Relaxed point defects in LaBN2 (P-1)

Each is one defect in a periodic cell, named by the atoms that it adds and removes. Nearby atoms may have rearranged, and its site needn't be the most stable one. Unless it was free, the lattice is the bulk crystal's, which may come from another functional.

One B vacancy (B23La24N48, net moment 1 μB), relaxed in r2SCAN:
95
Lattice="6.6912 2.4065 -7.4397 9.6118 -6.2754 -0.0247 9.0742 -16.3036 -7.4641" pbc="T T T"
N 22.277 -17.572 -14.342
B 21.857 -18.765 -13.648
La 19.886 -15.411 -13.403
N 15.715 -14.604 -13.035
B 17.049 -14.068 -12.853
N 22.698 -19.18 -12.499
N 18.698 -17.289 -12.384
N 15.634 -11.149 -12.144
La 16.31 -16.744 -11.66
La 13.288 -10.482 -11.684
N 17.669 -14.157 -11.515
B 21.884 -19.584 -11.327
B 18.882 -13.36 -11.294
B 19.196 -16.923 -11.082
B 16.335 -10.675 -10.984
N 17.548 -9.846 -10.995
N 13.787 -16.1 -10.87
N 20.409 -16.128 -10.858
La 12.143 -7.254 -10.703
La 15.216 -13.412 -10.621
N 19.382 -12.987 -9.997
N 12.788 -12.892 -10.018
N 18.381 -17.367 -9.92
N 12.402 -4.833 -9.94
N 15.909 -10.947 -9.58
B 18.008 -9.886 -9.598
B 14.395 -16.178 -9.53
B 11.407 -9.942 -9.49
N 15.749 -15.687 -9.355
N 12.75 -9.408 -9.315
N 9.728 -3.172 -9.22
La 18.151 -14.864 -8.984
La 11.527 -14.772 -8.972
La 15.149 -8.578 -8.939
B 13.217 -5.236 -8.76
B 19.207 -17.758 -8.746
N 17 -10.455 -8.686
N 13.717 -16.834 -8.38
N 14.352 -4.372 -8.367
N 10.735 -10.61 -8.348
La 16.324 -17.923 -8.081
N 15.626 -12.949 -8.06
N 12.776 -6.419 -8.051
La 10.373 -5.43 -8.054
La 16.92 -5.426 -8.053
N 9.167 -12.655 -7.986
La 13.376 -11.665 -8.014
La 15.031 -14.823 -6.899
N 12.546 -13.71 -6.861
La 12.046 -8.524 -6.879
N 9.548 -7.478 -6.868
La 9.035 -2.228 -6.866
La 8.438 -14.742 -6.827
N 6.562 -1.214 -6.815
N 14.63 -9.564 -6.556
N 8.009 -9.549 -6.559
N 11.639 -3.313 -6.567
N 11.012 -15.777 -6.548
B 12.15 -14.909 -6.168
B 9.149 -8.684 -6.179
La 7.189 -5.37 -6.127
B 6.162 -2.43 -6.146
La 10.234 -11.615 -5.934
La 13.847 -5.364 -5.936
N 9.63 -4.539 -5.658
N 15.628 -17.058 -5.629
N 12.631 -10.781 -5.63
B 7.359 -10.24 -5.425
B 13.963 -10.246 -5.425
B 10.968 -3.993 -5.439
N 13.007 -15.333 -5.021
N 10.002 -9.109 -5.033
N 6.057 -7.161 -4.966
N 7.01 -2.886 -5.015
N 12.599 -7.237 -4.93
La 13.287 -12.919 -4.229
La 10.217 -6.685 -4.222
N 7.962 -10.322 -4.084
N 4.94 -4.057 -4.052
N 11.569 -4.058 -4.08
B 9.177 -9.527 -3.861
B 6.178 -3.295 -3.848
B 6.542 -6.792 -3.662
B 3.484 -0.565 -3.614
N 7.749 -6.003 -3.413
La 12.048 -9.655 -3.29
La 9.026 -3.459 -3.304
N 9.672 -9.121 -2.573
N 6.672 -2.904 -2.555
N 2.655 -0.97 -2.444
B 8.331 -6.086 -2.057
N 9.665 -5.549 -1.851
La 5.461 -4.758 -1.518
B 3.497 -1.384 -1.29
N 3.078 -2.576 -0.587
